Relaxed structures from a DFT study of Ti on Si's site at the C core of the Frank partial of vacancy type in SiC (P63mc)

They can include metastable forms and reference structures, such as a clean host or a free molecule. Learned potentials proposed many of the starting structures, and made any amorphous part.

The defect in the dipole's cell (C360Si359Ti, charge +2), relaxed in r2SCAN:
720
Lattice="15.9459 -19.0004 0.0069 16.0182 19.0004 0.1043 0 0 12.3107" pbc="T T T"
C 15.937 -9.073 0.032
Si 19.474 -8.431 0.05
C 21.253 -8.993 0.052
C 14.197 -6.488 0.051
C 19.482 -6.545 0.072
Si 15.985 -5.93 0.069
Si 21.237 -5.862 0.075
C 16.03 -4.059 0.104
C 21.253 -3.997 0.094
C 10.698 -3.708 0.072
Si 17.795 -3.437 0.109
Si 12.539 -3.332 0.107
C 17.868 -1.563 0.148
Si 21.357 -0.913 0.15
C 9.02 2.969 0.078
Si 10.744 3.781 0.128
Si 21.249 3.988 0.145
Si 16.035 4.06 0.146
C 10.703 5.631 0.103
Si 7.12 5.765 0.055
C 21.276 5.849 0.105
C 16.011 5.932 0.118
Si 12.469 6.392 0.11
Si 17.773 6.571 0.112
C 7.129 7.663 0.06
C 12.474 8.265 0.092
C 17.769 8.463 0.089
Si 10.666 8.694 0.08
Si 15.994 9.081 0.088
C 12.646 -1.496 0.198
Si 16.131 -0.933 0.158
Si 10.932 -0.835 0.23
C 16.118 0.932 0.186
C 10.977 0.95 0.245
Si 14.385 1.555 0.192
Si 19.538 1.551 0.218
C 14.292 3.413 0.152
C 19.491 3.421 0.152
C 21.273 0.916 0.302
Ti 8.976 0.992 0.498
Si 6.322 0.251 1.311
C 25.259 0.461 1.347
C 7.983 -3.346 1.417
Si 4.453 -2.328 1.432
C 4.5 -0.361 1.376
Si 0.786 0.327 1.438
C 16.786 -16.751 1.479
C 18.62 -14.198 1.526
C 13.234 -14.038 1.504
Si 15.029 -13.486 1.517
C 15.043 -11.569 1.545
C 9.731 -11.102 1.519
Si 13.286 -10.824 1.538
C 7.945 -8.395 1.501
Si 11.517 -8.155 1.539
C 6.16 -5.689 1.482
Si 7.965 -5.257 1.464
C 2.63 -2.903 1.452
Si 24.227 -1.101 1.54
C 30.897 -0.304 1.545
Si 27.185 0.532 1.482
C 6.383 2.278 1.488
Si 2.66 2.885 1.48
Si 20.404 -13.511 1.55
C 20.404 -11.587 1.575
Si 18.607 -10.992 1.564
C 18.6 -9.095 1.582
C 13.268 -8.932 1.555
C 23.926 -8.741 1.599
Si 16.831 -8.456 1.578
Si 22.119 -8.3 1.596
C 16.846 -6.567 1.604
C 22.119 -6.434 1.61
C 11.522 -6.27 1.555
Si 18.612 -5.935 1.614
Si 13.342 -5.835 1.59
Si 23.867 -5.706 1.601
C 18.646 -4.063 1.641
C 13.395 -3.981 1.634
C 23.845 -3.887 1.598
Si 15.183 -3.418 1.647
Si 20.397 -3.403 1.641
Si 9.798 -3.044 1.62
Si 25.498 -2.972 1.593
C 29.113 -2.93 1.569
C 27.366 2.521 1.565
Si 29.185 3.028 1.58
Si 8.066 3.358 1.612
Si 23.877 3.798 1.577
C 8.034 5.245 1.613
C 23.933 5.644 1.589
Si 25.754 6 1.603
Si 9.792 6.121 1.634
Si 20.416 6.505 1.642
C 9.801 7.994 1.623
Si 7.985 8.386 1.602
C 15.126 8.426 1.632
C 20.418 8.388 1.621
Si 23.994 8.714 1.609
Si 13.335 8.951 1.627
Si 18.656 9.073 1.624
C 13.322 10.848 1.607
C 18.641 10.973 1.606
Si 11.513 11.306 1.6
Si 22.2 11.399 1.604
Si 16.858 11.632 1.604
C 11.498 13.22 1.589
C 16.842 13.556 1.585
Si 13.219 14.092 1.582
Si 18.636 14.165 1.581
Si 14.972 16.756 1.559
C 15.266 -1.551 1.692
C 20.488 -1.542 1.682
Si 13.544 -0.911 1.716
Si 18.731 -0.936 1.691
C 13.543 0.93 1.735
C 18.691 0.928 1.747
Si 16.957 1.564 1.723
C 11.677 3.335 1.686
C 16.894 3.44 1.689
C 22.092 3.358 1.688
Si 13.416 4 1.684
Si 18.642 4.055 1.687
C 13.374 5.848 1.655
C 18.64 5.931 1.655
Si 15.131 6.542 1.653
Si 11.805 1.524 1.761
C 9.831 -1.185 1.865
Si 22.166 1.513 1.879
C 8.648 -0.273 2.341
C 7.239 -0.661 2.684
Si 24.478 1.274 2.833
Si 7.137 -2.604 2.932
Si 3.557 0.311 2.949
C 14.042 -16.691 3.01
Si 15.869 -16.094 3.021
Si 12.381 -13.299 3.047
Si 8.85 -7.868 3.04
C 8.837 -5.968 3.017
Si 5.297 -4.983 3.015
C 5.318 -3.042 2.983
C 1.725 -0.325 2.97
C 28.062 -0.268 3.044
C 3.596 2.238 3.01
Si 5.405 2.921 3.038
C 15.915 -14.171 3.052
Si 17.709 -13.551 3.066
C 17.719 -11.635 3.095
C 12.385 -11.386 3.072
Si 15.942 -10.968 3.089
Si 21.265 -10.877 3.121
Si 10.638 -10.576 3.061
C 15.937 -9.073 3.11
C 21.253 -8.993 3.129
C 10.603 -8.684 3.071
Si 14.18 -8.368 3.101
Si 19.474 -8.431 3.127
Si 24.801 -8.033 3.14
C 14.197 -6.488 3.126
C 19.482 -6.545 3.149
C 24.802 -6.165 3.138
Si 15.985 -5.93 3.145
Si 10.666 -5.593 3.094
Si 26.523 -5.262 3.135
C 10.712 -3.72 3.143
Si 22.992 -3.313 3.136
C 26.495 -3.333 3.129
Si 28.159 -2.33 3.103
C 23.154 -1.418 3.111
Si 29.958 0.358 3.079
C 24.698 3.092 3.095
Si 26.543 3.324 3.114
C 5.389 4.871 3.08
C 26.602 5.246 3.138
Si 7.118 5.764 3.142
Si 23.074 6.324 3.139
C 7.129 7.662 3.14
C 23.077 8.199 3.146
C 10.665 10.57 3.141
C 21.302 10.839 3.146
C 15.976 10.983 3.147
Si 14.177 11.557 3.142
Si 19.533 11.573 3.144
C 14.149 13.498 3.124
C 19.518 13.492 3.125
Si 15.929 14.187 3.121
C 15.906 16.119 3.101
Si 17.726 16.746 3.094
Si 21.237 -5.862 3.152
C 16.03 -4.059 3.179
C 21.253 -3.997 3.172
Si 17.796 -3.437 3.186
Si 12.553 -3.344 3.177
C 17.869 -1.563 3.224
Si 16.131 -0.934 3.231
Si 21.357 -0.913 3.227
C 8.995 2.893 3.189
C 14.291 3.413 3.229
C 19.491 3.421 3.23
Si 10.755 3.775 3.218
Si 21.249 3.988 3.223
Si 16.035 4.059 3.223
C 10.694 5.62 3.185
C 21.275 5.849 3.183
C 16.011 5.931 3.196
Si 12.468 6.388 3.19
Si 17.773 6.571 3.191
C 12.472 8.261 3.17
C 17.769 8.463 3.168
Si 10.665 8.693 3.16
Si 21.321 8.947 3.157
Si 15.994 9.08 3.167
C 12.681 -1.512 3.254
Si 10.988 -0.869 3.328
C 11.034 0.918 3.339
C 16.114 0.931 3.259
Si 14.381 1.555 3.266
Si 19.538 1.551 3.295
C 21.274 0.916 3.379
Si 9.251 1.084 3.478
Si 6.286 0.254 4.362
C 25.259 0.461 4.425
Si 7.976 -5.268 4.542
C 8.008 -3.368 4.486
C 2.625 -2.905 4.533
Si 4.446 -2.329 4.514
C 4.483 -0.364 4.473
Si 0.782 0.327 4.516
C 16.784 -16.752 4.554
C 18.619 -14.198 4.601
C 13.234 -14.038 4.581
Si 15.03 -13.486 4.594
Si 20.402 -13.511 4.626
C 15.043 -11.57 4.622
C 9.732 -11.102 4.597
Si 18.607 -10.992 4.641
Si 13.287 -10.825 4.615
C 13.268 -8.932 4.633
C 7.946 -8.395 4.58
Si 11.517 -8.157 4.617
C 11.524 -6.272 4.634
C 6.164 -5.689 4.559
C 29.112 -2.931 4.647
Si 24.226 -1.101 4.618
C 30.895 -0.305 4.622
Si 27.185 0.532 4.559
C 6.349 2.283 4.566
C 27.366 2.521 4.643
Si 2.656 2.886 4.555
Si 14.971 16.755 4.637
C 20.403 -11.587 4.651
C 18.6 -9.095 4.659
C 23.926 -8.742 4.677
Si 16.831 -8.456 4.655
Si 22.119 -8.3 4.673
C 16.845 -6.567 4.681
C 22.119 -6.434 4.688
Si 18.612 -5.935 4.691
Si 13.344 -5.838 4.668
Si 23.867 -5.706 4.678
C 18.646 -4.063 4.718
C 13.4 -3.985 4.711
C 23.844 -3.887 4.676
Si 15.187 -3.42 4.724
Si 20.397 -3.403 4.719
Si 9.828 -3.053 4.686
Si 25.498 -2.972 4.671
Si 29.185 3.027 4.657
Si 8.033 3.329 4.707
Si 23.877 3.798 4.655
C 8.029 5.225 4.691
C 23.933 5.644 4.667
C 13.373 5.845 4.734
C 18.64 5.93 4.733
Si 25.754 5.999 4.681
Si 9.783 6.112 4.717
Si 15.13 6.54 4.732
Si 20.416 6.504 4.72
C 9.799 7.989 4.701
Si 7.985 8.385 4.68
C 15.125 8.425 4.71
C 20.417 8.387 4.7
Si 23.994 8.713 4.687
Si 13.333 8.949 4.706
Si 18.656 9.072 4.704
C 13.322 10.846 4.685
C 18.641 10.972 4.687
Si 11.513 11.306 4.678
Si 22.201 11.398 4.683
Si 16.858 11.631 4.683
C 11.498 13.219 4.667
C 16.841 13.555 4.664
Si 13.218 14.091 4.66
Si 18.634 14.164 4.659
C 15.275 -1.554 4.768
C 20.488 -1.543 4.759
Si 13.555 -0.917 4.794
Si 18.73 -0.936 4.767
C 13.559 0.925 4.817
C 18.691 0.928 4.823
Si 16.955 1.563 4.799
C 11.679 3.324 4.769
C 16.893 3.438 4.766
C 22.092 3.358 4.766
Si 13.418 3.997 4.764
Si 18.642 4.055 4.764
C 9.967 -1.213 4.892
Si 11.831 1.514 4.862
Si 22.166 1.513 4.957
C 8.79 -0.201 5.105
C 7.423 -0.647 5.535
Si 24.478 1.274 5.911
Si 7.198 -2.568 5.974
C 1.712 -0.324 6.049
Si 3.534 0.315 6.025
C 14.042 -16.691 6.087
Si 15.869 -16.094 6.099
C 15.914 -14.172 6.129
Si 17.709 -13.55 6.144
Si 12.382 -13.299 6.125
Si 10.638 -10.576 6.139
C 10.604 -8.684 6.15
Si 8.851 -7.868 6.12
C 8.84 -5.968 6.099
Si 5.314 -4.964 6.091
C 5.355 -3.001 6.056
C 28.062 -0.268 6.122
C 3.581 2.242 6.089
Si 5.383 2.927 6.11
C 17.718 -11.635 6.173
C 12.386 -11.385 6.15
Si 15.942 -10.968 6.167
Si 21.265 -10.878 6.198
C 15.937 -9.073 6.187
C 21.253 -8.994 6.207
Si 14.181 -8.369 6.179
Si 19.474 -8.431 6.205
Si 24.801 -8.033 6.217
C 14.198 -6.489 6.205
C 19.481 -6.545 6.227
C 24.802 -6.165 6.216
Si 15.985 -5.931 6.223
Si 21.236 -5.862 6.23
Si 10.669 -5.592 6.174
Si 26.523 -5.262 6.212
C 21.252 -3.997 6.25
C 10.718 -3.723 6.223
Si 22.991 -3.313 6.214
C 26.495 -3.333 6.207
Si 28.159 -2.331 6.181
C 23.153 -1.418 6.189
Si 29.957 0.358 6.157
C 24.698 3.092 6.173
Si 26.543 3.324 6.192
C 5.383 4.874 6.157
C 26.602 5.246 6.216
Si 7.117 5.759 6.217
Si 23.074 6.324 6.217
C 7.128 7.658 6.215
C 23.077 8.2 6.225
C 12.47 8.258 6.248
C 17.769 8.462 6.247
Si 10.664 8.691 6.238
Si 21.321 8.948 6.235
Si 15.994 9.08 6.245
C 10.665 10.569 6.219
C 21.304 10.84 6.225
C 15.976 10.983 6.225
Si 14.176 11.556 6.22
Si 19.539 11.579 6.221
C 14.149 13.497 6.202
C 19.531 13.505 6.202
Si 15.928 14.187 6.199
C 15.904 16.118 6.18
Si 17.721 16.747 6.173
C 16.031 -4.059 6.258
Si 17.797 -3.437 6.264
Si 12.559 -3.347 6.256
C 17.872 -1.564 6.302
C 12.702 -1.519 6.336
Si 16.135 -0.936 6.311
Si 21.356 -0.913 6.305
C 16.121 0.929 6.338
Si 14.391 1.552 6.348
C 8.98 2.861 6.26
C 14.293 3.41 6.307
C 19.491 3.421 6.308
Si 10.741 3.759 6.296
Si 21.249 3.987 6.3
Si 16.036 4.058 6.301
C 10.689 5.61 6.262
C 21.276 5.849 6.261
C 16.011 5.93 6.274
Si 12.464 6.383 6.268
Si 17.773 6.57 6.269
Si 11.006 -0.882 6.401
C 11.031 0.909 6.418
Si 19.537 1.551 6.373
C 21.272 0.916 6.456
Si 9.225 1.034 6.541
C 4.464 -0.346 7.543
Si 6.236 0.325 7.494
C 25.259 0.461 7.503
C 16.781 -16.751 7.634
C 6.17 -5.68 7.636
Si 7.978 -5.25 7.618
C 8.012 -3.338 7.558
C 2.633 -2.898 7.607
Si 4.456 -2.313 7.588
Si 0.778 0.328 7.596
Si 27.185 0.532 7.637
C 6.331 2.303 7.646
Si 2.652 2.888 7.637
C 18.617 -14.197 7.68
C 13.234 -14.038 7.659
Si 15.03 -13.486 7.673
Si 20.399 -13.508 7.704
C 15.044 -11.57 7.7
C 20.402 -11.585 7.729
C 9.732 -11.102 7.675
Si 18.606 -10.991 7.718
Si 13.287 -10.825 7.694
C 18.599 -9.094 7.737
C 13.269 -8.932 7.712
Si 16.83 -8.455 7.734
C 7.946 -8.393 7.659
Si 11.518 -8.157 7.695
C 11.525 -6.274 7.713
Si 13.345 -5.839 7.747
Si 25.497 -2.972 7.748
C 29.112 -2.93 7.725
Si 24.226 -1.101 7.695
C 30.893 -0.304 7.702
C 27.366 2.521 7.721
Si 29.186 3.027 7.735
Si 23.877 3.798 7.733
C 23.933 5.644 7.745
C 11.498 13.219 7.745
C 16.844 13.558 7.741
Si 13.218 14.091 7.737
Si 18.639 14.17 7.736
Si 14.97 16.756 7.716
C 23.926 -8.741 7.754
Si 22.119 -8.3 7.751
C 16.844 -6.566 7.76
C 22.118 -6.434 7.766
Si 18.611 -5.935 7.77
Si 23.866 -5.706 7.756
C 18.645 -4.062 7.798
C 13.402 -3.987 7.792
C 23.844 -3.887 7.753
Si 15.188 -3.421 7.803
Si 20.396 -3.403 7.797
Si 9.83 -3.03 7.761
C 15.281 -1.556 7.849
C 20.487 -1.543 7.838
Si 18.729 -0.937 7.848
Si 8.039 3.323 7.782
C 11.679 3.32 7.843
C 16.894 3.438 7.844
C 22.092 3.358 7.844
Si 13.416 3.995 7.84
Si 18.642 4.055 7.842
C 8.028 5.222 7.765
C 13.373 5.843 7.811
C 18.641 5.93 7.811
Si 25.754 6 7.759
Si 9.782 6.11 7.794
Si 15.13 6.54 7.809
Si 20.416 6.505 7.798
C 9.799 7.987 7.777
Si 7.984 8.386 7.755
C 15.125 8.425 7.787
C 20.418 8.388 7.778
Si 23.995 8.715 7.765
Si 13.333 8.948 7.783
Si 18.657 9.075 7.781
C 13.321 10.846 7.762
C 18.643 10.976 7.764
Si 11.513 11.306 7.755
Si 22.204 11.404 7.76
Si 16.859 11.633 7.76
Si 13.563 -0.919 7.873
C 13.564 0.924 7.893
C 18.691 0.927 7.902
Si 11.831 1.508 7.939
Si 16.957 1.562 7.88
C 9.962 -1.19 7.956
Si 22.165 1.513 8.035
C 8.782 -0.087 8.163
C 7.346 -0.577 8.648
Si 7.19 -2.529 9.041
Si 24.478 1.274 8.988
C 5.355 -2.995 9.129
C 1.714 -0.321 9.13
Si 3.538 0.32 9.113
C 14.041 -16.691 9.166
Si 15.868 -16.094 9.178
C 15.914 -14.171 9.208
Si 17.709 -13.55 9.224
Si 12.381 -13.298 9.203
C 12.385 -11.385 9.228
Si 15.942 -10.967 9.245
Si 10.638 -10.574 9.217
C 10.603 -8.681 9.228
Si 8.85 -7.861 9.197
C 8.837 -5.957 9.176
Si 10.668 -5.588 9.249
Si 5.316 -4.956 9.167
C 28.061 -0.268 9.2
Si 29.957 0.358 9.236
C 3.582 2.247 9.171
Si 5.385 2.938 9.2
C 5.382 4.881 9.236
Si 17.727 16.75 9.25
C 17.719 -11.635 9.251
Si 21.264 -10.876 9.275
C 15.937 -9.073 9.266
C 21.252 -8.992 9.285
Si 14.18 -8.367 9.258
Si 19.473 -8.43 9.283
Si 24.8 -8.033 9.294
C 14.196 -6.487 9.286
C 19.481 -6.544 9.305
C 24.801 -6.165 9.294
Si 15.984 -5.93 9.303
Si 21.236 -5.862 9.308
Si 26.522 -5.262 9.29
C 16.029 -4.058 9.34
C 21.253 -3.997 9.328
C 10.717 -3.721 9.294
Si 17.795 -3.437 9.344
Si 12.558 -3.345 9.334
Si 22.991 -3.313 9.292
C 26.495 -3.333 9.284
Si 28.158 -2.33 9.258
C 23.154 -1.418 9.266
C 8.99 2.869 9.335
C 24.698 3.092 9.25
Si 26.543 3.324 9.269
C 26.602 5.246 9.293
C 10.691 5.612 9.338
Si 7.115 5.768 9.288
C 21.276 5.849 9.339
Si 23.074 6.325 9.295
Si 12.465 6.384 9.345
Si 17.773 6.571 9.346
C 7.127 7.665 9.289
C 23.077 8.2 9.302
C 12.471 8.259 9.325
C 17.769 8.464 9.323
Si 10.664 8.693 9.314
Si 21.322 8.95 9.312
Si 15.994 9.081 9.322
C 10.665 10.57 9.295
C 21.305 10.844 9.301
C 15.976 10.984 9.302
Si 14.177 11.557 9.297
Si 19.54 11.583 9.298
C 14.15 13.498 9.279
C 19.533 13.509 9.278
Si 15.93 14.189 9.276
C 15.907 16.12 9.257
C 17.868 -1.564 9.384
C 12.701 -1.517 9.413
Si 16.13 -0.935 9.394
Si 21.357 -0.913 9.383
C 16.119 0.93 9.419
Si 14.387 1.552 9.428
C 14.293 3.411 9.384
C 19.491 3.421 9.386
Si 10.743 3.76 9.371
Si 21.249 3.988 9.378
Si 16.035 4.058 9.379
C 16.011 5.931 9.351
Si 11.006 -0.878 9.457
C 11.051 0.912 9.498
C 21.273 0.916 9.535
Si 19.537 1.551 9.451
Si 9.248 1.038 9.601
Si 6.325 0.296 10.516
C 8.004 -3.316 10.637
C 4.501 -0.347 10.61
C 25.259 0.461 10.58
C 16.783 -16.75 10.714
C 13.234 -14.037 10.737
C 7.946 -8.392 10.735
C 6.168 -5.676 10.713
Si 7.972 -5.238 10.695
C 2.637 -2.897 10.685
Si 4.462 -2.309 10.662
Si 0.781 0.328 10.675
Si 27.185 0.532 10.715
C 6.356 2.306 10.72
Si 2.655 2.889 10.717
C 18.619 -14.196 10.76
Si 15.03 -13.486 10.751
Si 20.403 -13.509 10.786
C 15.043 -11.569 10.778
C 20.404 -11.586 10.808
C 9.731 -11.101 10.752
Si 18.607 -10.992 10.797
Si 13.286 -10.824 10.771
C 18.6 -9.095 10.815
C 13.267 -8.931 10.789
C 23.925 -8.741 10.832
Si 16.831 -8.456 10.811
Si 22.119 -8.299 10.829
Si 11.516 -8.153 10.773
C 16.845 -6.567 10.837
C 22.118 -6.434 10.843
C 11.52 -6.267 10.792
Si 18.611 -5.935 10.847
Si 13.341 -5.833 10.828
Si 23.866 -5.706 10.834
C 23.844 -3.887 10.831
Si 9.828 -3.039 10.829
Si 25.498 -2.972 10.826
C 29.113 -2.93 10.802
Si 24.227 -1.101 10.773
C 30.894 -0.304 10.78
C 27.366 2.521 10.799
Si 29.185 3.028 10.814
Si 8.058 3.351 10.845
Si 23.877 3.798 10.81
C 8.026 5.246 10.832
C 23.933 5.644 10.822
Si 25.754 6 10.836
Si 7.985 8.386 10.833
Si 23.994 8.715 10.842
C 13.322 10.847 10.839
C 18.643 10.977 10.84
Si 11.513 11.306 10.833
Si 22.204 11.406 10.837
Si 16.86 11.634 10.837
C 11.498 13.219 10.822
C 16.846 13.559 10.818
Si 13.219 14.092 10.814
Si 18.641 14.172 10.813
Si 14.971 16.756 10.793
C 18.646 -4.063 10.875
C 13.392 -3.979 10.877
Si 15.181 -3.418 10.885
Si 20.397 -3.403 10.875
C 15.264 -1.552 10.935
C 20.488 -1.543 10.916
Si 18.73 -0.936 10.925
C 11.682 3.33 10.919
C 16.894 3.439 10.922
C 22.092 3.358 10.921
Si 13.417 3.997 10.917
Si 18.642 4.055 10.92
C 13.375 5.846 10.888
C 18.641 5.931 10.888
Si 9.785 6.118 10.869
Si 15.131 6.541 10.885
Si 20.416 6.505 10.875
C 9.8 7.994 10.854
C 15.126 8.426 10.864
C 20.417 8.388 10.854
Si 13.334 8.95 10.859
Si 18.657 9.075 10.857
C 9.961 -1.205 11.015
Si 13.54 -0.91 10.959
C 13.557 0.93 10.976
C 18.691 0.928 10.98
Si 11.819 1.517 11.019
Si 16.956 1.563 10.958
Si 22.166 1.513 11.112
C 8.816 -0.133 11.162
C 7.385 -0.527 11.834
Si 7.198 -2.533 12.146
Si 24.478 1.274 12.066
C 14.042 -16.69 12.244
Si 5.316 -4.959 12.245
C 5.359 -2.995 12.209
C 1.725 -0.322 12.204
Si 3.558 0.314 12.177
C 3.594 2.241 12.248
Si 15.869 -16.094 12.256
C 15.914 -14.171 12.286
Si 17.709 -13.55 12.302
Si 12.381 -13.298 12.28
C 17.719 -11.635 12.329
C 12.385 -11.385 12.305
Si 15.942 -10.967 12.323
Si 10.637 -10.575 12.294
C 10.601 -8.681 12.305
Si 14.18 -8.367 12.335
Si 8.848 -7.862 12.273
C 8.832 -5.958 12.252
Si 10.661 -5.584 12.331
Si 28.159 -2.33 12.336
C 23.154 -1.418 12.344
C 28.062 -0.268 12.278
Si 29.958 0.358 12.314
Si 5.403 2.921 12.267
C 24.698 3.092 12.328
Si 26.543 3.324 12.347
C 5.39 4.872 12.318
C 15.908 16.12 12.334
Si 17.727 16.749 12.326
Si 21.265 -10.876 12.355
Si 24.8 -8.033 12.372
C 24.801 -6.165 12.371
Si 26.523 -5.262 12.367
Si 22.992 -3.313 12.37
C 26.495 -3.333 12.362
C 26.602 5.246 12.371
Si 23.074 6.325 12.372
C 23.077 8.2 12.379
Si 21.321 8.949 12.389
C 10.665 10.571 12.374
C 21.304 10.842 12.376
C 15.976 10.984 12.379
Si 14.177 11.557 12.374
Si 19.539 11.581 12.376
C 14.15 13.498 12.356
C 19.532 13.508 12.356
Si 15.93 14.189 12.353
